Relaxed structures: P4/nmm PaAs2(001) on P4/mmm TiAlN2(001) [rock salt (100)]

5 cells of PaAs2(001) on 9 of TiAlN2(001), with [2-10] along [100]; the film is strained by −1.9% and −1.9% in the plane and +1.7% along its normal. The learned potential PET-MAD placed the film on the substrate, for up to three pairs of terminations. DFT then relaxed up to 6 Å on each side of the interface, with the rest of the substrate held and the rest of the film rigid, and the same atoms of each slab alone.

The interface (27 Al, 40 As, 54 N, 20 Pa and 27 Ti atoms), relaxed in r2SCAN+rVV10:
168
Lattice="8.7701 0 0 0 8.7701 0 0 0 40.96" pbc="T T F"
N 1.457 1.462 6.74
N 4.38 1.462 6.74
N 7.304 1.462 6.74
N 1.457 4.386 6.74
N 4.38 4.386 6.74
N 7.304 4.386 6.74
N 1.457 7.309 6.74
N 4.38 7.309 6.74
N 7.304 7.309 6.74
Al 0 0.003 6.827
Al 2.923 0.003 6.827
Al 5.846 0.003 6.827
Al 0 2.926 6.827
Al 2.923 2.926 6.827
Al 5.846 2.926 6.827
Al 0 5.849 6.827
Al 2.923 5.849 6.827
Al 5.846 5.849 6.827
N -0.001 0 8.905
N 2.923 0 8.905
N 5.846 0 8.905
Ti 1.461 1.462 8.899
Ti 4.385 1.462 8.899
Ti 7.308 1.462 8.899
N -0.001 2.923 8.905
N 2.923 2.923 8.905
N 5.846 2.923 8.905
Ti 1.461 4.385 8.899
Ti 4.385 4.385 8.899
Ti 7.308 4.385 8.899
N -0.001 5.846 8.905
N 2.923 5.846 8.905
N 5.846 5.846 8.905
Ti 1.461 7.308 8.899
Ti 4.385 7.308 8.899
Ti 7.308 7.308 8.899
Al 0 0 10.983
Al 2.923 0 10.983
Al 5.847 0 10.983
N 1.462 1.462 10.983
N 4.385 1.462 10.983
N 7.308 1.462 10.983
Al 0 2.923 10.983
Al 2.923 2.923 10.983
Al 5.847 2.923 10.983
N 1.462 4.385 10.983
N 4.385 4.385 10.983
N 7.308 4.385 10.983
Al 0 5.847 10.983
Al 2.923 5.847 10.983
Al 5.847 5.847 10.983
N 1.462 7.308 10.983
N 4.385 7.308 10.983
N 7.308 7.308 10.983
N 2.923 2.923 13.044
N 0.015 0.017 13.056
N 5.83 0.015 13.056
Ti 7.305 1.414 13.078
Ti 1.494 1.49 13.084
Ti 4.355 1.495 13.084
N 5.868 2.924 13.062
N 8.749 2.923 13.062
Ti 1.492 4.353 13.084
Ti 4.352 4.355 13.084
Ti 7.312 4.432 13.078
N 0.017 5.831 13.056
N 5.832 5.83 13.056
N 2.923 5.868 13.062
Ti 1.414 7.313 13.078
Ti 4.431 7.304 13.078
Ti 7.31 7.309 13.09
N 2.924 8.749 13.062
N 7.308 1.442 15.149
N 7.31 4.406 15.148
N 1.44 7.31 15.149
N 4.408 7.307 15.148
N 7.307 7.307 15.146
Al 2.93 0.016 15.167
Al 8.765 0.006 15.204
N 1.479 1.475 15.173
N 4.369 1.481 15.172
Al 0.018 2.916 15.167
Al 5.83 2.93 15.168
N 1.478 4.369 15.173
N 4.365 4.368 15.172
Al 2.915 5.831 15.168
Al 5.851 5.838 15.201
Al 0.008 5.852 15.203
Al 5.841 8.767 15.201
Al 2.922 2.922 15.298
N 5.859 2.947 17.1
N 8.757 2.899 17.098
N 2.9 5.86 17.1
N 2.948 8.757 17.098
N 8.751 0.003 17.179
N 5.865 5.844 17.175
N 0.003 5.865 17.178
N 5.843 8.751 17.176
Ti 7.251 1.479 17.291
Ti 7.365 4.369 17.288
Ti 4.368 7.252 17.284
Ti 1.478 7.365 17.295
Ti 1.446 1.442 17.412
Ti 4.405 1.445 17.409
N 2.923 2.923 17.412
Ti 1.442 4.4 17.41
Ti 4.401 4.404 17.408
Ti 7.308 7.309 17.359
As 1.958 0.23 19.821
As 5.603 1.946 19.823
As 0.243 3.876 19.824
As 3.889 5.59 19.827
As 7.306 7.295 19.99
Pa 2.923 2.912 20.494
Pa 8.191 1.16 20.796
Pa 6.425 4.66 20.799
Pa 1.172 6.413 20.796
Pa 4.673 8.179 20.799
As 3.762 1.229 22.926
As 1.24 2.069 22.925
As 4.605 3.752 22.926
As 2.081 4.594 22.926
As 6.434 0.303 22.978
As 7.309 2.909 22.97
As 8.182 5.519 22.978
As 5.531 6.421 22.978
As 2.921 7.295 22.97
As 0.314 8.17 22.977
Pa 2.045 0.279 25.243
Pa 5.553 2.033 25.243
Pa 0.291 3.787 25.243
Pa 3.799 5.541 25.243
Pa 7.307 7.295 25.243
As 8.186 1.156 25.97
As 2.924 2.91 25.97
As 6.432 4.664 25.97
As 1.17 6.418 25.97
As 4.678 8.172 25.97
As 2.048 0.279 28.201
As 5.556 2.033 28.201
As 0.294 3.787 28.201
As 3.802 5.541 28.201
As 7.31 7.295 28.201
Pa 8.186 1.155 28.926
Pa 2.924 2.909 28.926
Pa 6.432 4.663 28.926
Pa 1.169 6.417 28.926
Pa 4.678 8.171 28.926
As 6.427 0.276 31.22
As 3.792 1.145 31.22
As 1.165 2.03 31.22
As 7.3 2.899 31.22
As 4.673 3.784 31.22
As 2.037 4.653 31.22
As 8.181 5.538 31.22
As 5.545 6.407 31.22
As 2.919 7.293 31.22
As 0.283 8.162 31.22
Pa 2.045 0.283 33.504
Pa 5.553 2.037 33.504
Pa 0.291 3.791 33.504
Pa 3.799 5.545 33.504
Pa 7.307 7.299 33.504
As 8.184 1.158 34.294
As 2.922 2.912 34.294
As 6.43 4.666 34.294
As 1.168 6.42 34.294
As 4.676 8.174 34.294

The strained slab of P4/nmm PaAs2(001) alone (40 As and 20 Pa atoms), relaxed in r2SCAN+rVV10:
60
Lattice="8.7701 0 0 0 8.7701 0 0 0 28" pbc="T T F"
As 2.05 0.252 6.79
As 5.558 2.006 6.789
As 0.295 3.76 6.789
As 3.804 5.514 6.79
As 7.312 7.268 6.79
Pa 8.188 1.128 7.615
Pa 2.926 2.882 7.615
Pa 6.434 4.636 7.615
Pa 1.172 6.39 7.615
Pa 4.68 8.144 7.615
As 6.437 0.256 9.864
As 3.804 1.132 9.864
As 1.175 2.01 9.864
As 7.313 2.884 9.864
As 4.684 3.764 9.864
As 2.05 4.639 9.864
As 8.191 5.518 9.864
As 5.558 6.393 9.864
As 2.929 7.272 9.864
As 0.296 8.147 9.864
Pa 2.051 0.253 12.156
Pa 5.559 2.007 12.156
Pa 0.297 3.761 12.156
Pa 3.805 5.515 12.156
Pa 7.313 7.269 12.156
As 8.192 1.13 12.883
As 2.93 2.884 12.883
As 6.438 4.638 12.883
As 1.176 6.392 12.883
As 4.684 8.146 12.883
As 2.054 0.253 15.114
As 5.562 2.007 15.114
As 0.3 3.761 15.114
As 3.808 5.515 15.114
As 7.316 7.269 15.114
Pa 8.191 1.128 15.838
Pa 2.929 2.882 15.838
Pa 6.437 4.636 15.838
Pa 1.175 6.391 15.838
Pa 4.683 8.145 15.838
As 6.433 0.25 18.132
As 3.797 1.119 18.133
As 1.171 2.004 18.132
As 7.305 2.873 18.133
As 4.679 3.758 18.132
As 2.043 4.627 18.133
As 8.187 5.512 18.132
As 5.551 6.381 18.133
As 2.925 7.266 18.132
As 0.289 8.135 18.133
Pa 2.05 0.257 20.416
Pa 5.558 2.01 20.416
Pa 0.296 3.764 20.416
Pa 3.804 5.519 20.416
Pa 7.312 7.273 20.416
As 8.19 1.131 21.206
As 2.928 2.885 21.206
As 6.436 4.639 21.206
As 1.174 6.394 21.206
As 4.682 8.148 21.206

The interface (27 Al, 40 As, 54 N, 20 Pa and 27 Ti atoms), relaxed in r2SCAN+rVV10:
168
Lattice="8.7701 0 0 0 8.7701 0 0 0 40.96" pbc="T T F"
N 2.918 -0.001 6.696
N 5.842 -0.001 6.696
N 8.765 -0.001 6.696
Ti 1.457 1.46 6.746
Ti 4.38 1.46 6.746
Ti 7.303 1.46 6.746
N 2.918 2.923 6.696
N 5.842 2.923 6.696
N 8.765 2.923 6.696
Ti 1.457 4.384 6.746
Ti 4.38 4.384 6.746
Ti 7.303 4.384 6.746
N 2.918 5.846 6.696
N 5.842 5.846 6.696
N 8.765 5.846 6.696
Ti 1.457 7.307 6.746
Ti 4.38 7.307 6.746
Ti 7.303 7.307 6.746
Al 0 0 8.753
Al 2.924 0 8.753
Al 5.847 0 8.753
N 1.46 1.462 8.754
N 4.384 1.462 8.754
N 7.307 1.462 8.754
Al 0 2.924 8.753
Al 2.924 2.924 8.753
Al 5.847 2.924 8.753
N 1.46 4.385 8.754
N 4.384 4.385 8.754
N 7.307 4.385 8.754
Al 0 5.847 8.753
Al 2.924 5.847 8.753
Al 5.847 5.847 8.753
N 1.46 7.309 8.754
N 4.384 7.309 8.754
N 7.307 7.309 8.754
N 0 0 10.833
N 2.923 0 10.833
N 5.847 0 10.833
Ti 1.462 1.462 10.833
Ti 4.385 1.462 10.833
Ti 7.308 1.462 10.833
N 0 2.923 10.833
N 2.923 2.923 10.833
N 5.847 2.923 10.833
Ti 1.462 4.385 10.833
Ti 4.385 4.385 10.833
Ti 7.308 4.385 10.833
N 0 5.847 10.833
N 2.923 5.847 10.833
N 5.847 5.847 10.833
Ti 1.462 7.308 10.833
Ti 4.385 7.308 10.833
Ti 7.308 7.308 10.833
Al 2.923 0 12.926
N 1.461 1.464 12.918
N 4.387 1.462 12.919
N 7.311 1.455 12.917
Al 5.852 2.925 12.945
Al 8.769 2.929 12.944
N 1.468 4.388 12.918
N 4.378 4.382 12.917
N 7.308 4.385 12.927
Al 5.848 5.841 12.944
Al 8.764 5.845 12.944
N 1.46 7.308 12.918
N 4.386 7.306 12.919
N 7.306 7.315 12.918
Al 5.854 0.002 12.968
Al 2.922 2.931 12.968
Al 2.925 5.839 12.968
Al 8.762 8.768 12.968
N 2.923 0 14.947
N 5.866 0.006 15.032
N 0.009 2.925 14.968
N 2.918 2.943 15.031
N 5.848 2.914 14.97
N 2.928 5.828 15.031
N 5.837 5.845 14.968
N 8.768 5.856 14.968
N 8.751 8.765 15.03
Ti 1.488 1.433 15.07
Ti 4.354 1.435 15.071
Ti 7.32 1.545 15.075
Ti 1.378 4.396 15.075
Ti 4.468 4.375 15.074
Ti 7.309 4.385 15.144
Ti 7.296 7.225 15.075
Ti 1.492 7.335 15.07
Ti 4.359 7.338 15.071
Al 5.857 0.003 17.088
N 7.355 1.449 17.103
N 1.458 1.461 17.139
N 4.385 1.466 17.14
Al 2.92 2.934 17.086
N 4.372 4.339 17.103
N 1.474 4.432 17.104
Al 2.926 5.838 17.084
N 1.461 7.305 17.138
N 4.389 7.307 17.14
N 7.262 7.322 17.104
Al 8.761 8.768 17.082
N 7.308 4.384 17.31
Al 5.857 2.858 17.444
Al 2.922 0 17.53
Al 0.066 2.933 17.451
Al 5.781 5.835 17.45
Al 8.759 5.913 17.451
As 6.369 1.742 19.949
As 1.167 3.432 19.95
As 4.68 5.314 19.951
As 8.251 6.999 19.951
As 2.923 8.758 20.029
Pa 7.309 4.372 20.757
Pa 0.275 0.865 20.886
Pa 3.803 2.636 20.884
Pa 2.047 6.108 20.886
Pa 5.573 7.88 20.884
As 4.691 0.86 23.07
As 2.053 1.755 23.07
As 8.169 2.655 23.056
As 5.591 3.512 23.056
As 2.925 4.372 23.077
As 0.257 5.233 23.056
As 6.448 6.091 23.056
As 3.798 6.992 23.07
As 1.157 7.885 23.07
As 7.309 8.758 23.077
Pa 6.432 1.742 25.355
Pa 1.169 3.495 25.355
Pa 4.678 5.249 25.355
Pa 8.186 7.003 25.355
Pa 2.924 8.758 25.355
As 0.295 0.865 26.081
As 3.803 2.619 26.081
As 7.311 4.372 26.081
As 2.049 6.127 26.081
As 5.557 7.881 26.081
As 6.434 1.741 28.313
As 1.172 3.495 28.313
As 4.68 5.249 28.313
As 8.188 7.003 28.313
As 2.926 8.757 28.313
Pa 0.294 0.863 29.037
Pa 3.802 2.617 29.037
Pa 7.31 4.371 29.037
Pa 2.048 6.125 29.037
Pa 5.556 7.879 29.037
As 4.67 0.854 31.332
As 2.043 1.739 31.331
As 8.178 2.608 31.332
As 5.551 3.493 31.331
As 2.916 4.362 31.332
As 0.289 5.247 31.331
As 6.424 6.116 31.332
As 3.797 7.001 31.331
As 1.162 7.87 31.332
As 7.306 8.755 31.331
Pa 6.431 1.745 33.615
Pa 1.169 3.499 33.615
Pa 4.677 5.253 33.615
Pa 8.185 7.007 33.615
Pa 2.923 8.761 33.615
As 0.293 0.866 34.406
As 3.801 2.62 34.406
As 7.309 4.374 34.406
As 2.047 6.128 34.406
As 5.555 7.882 34.406
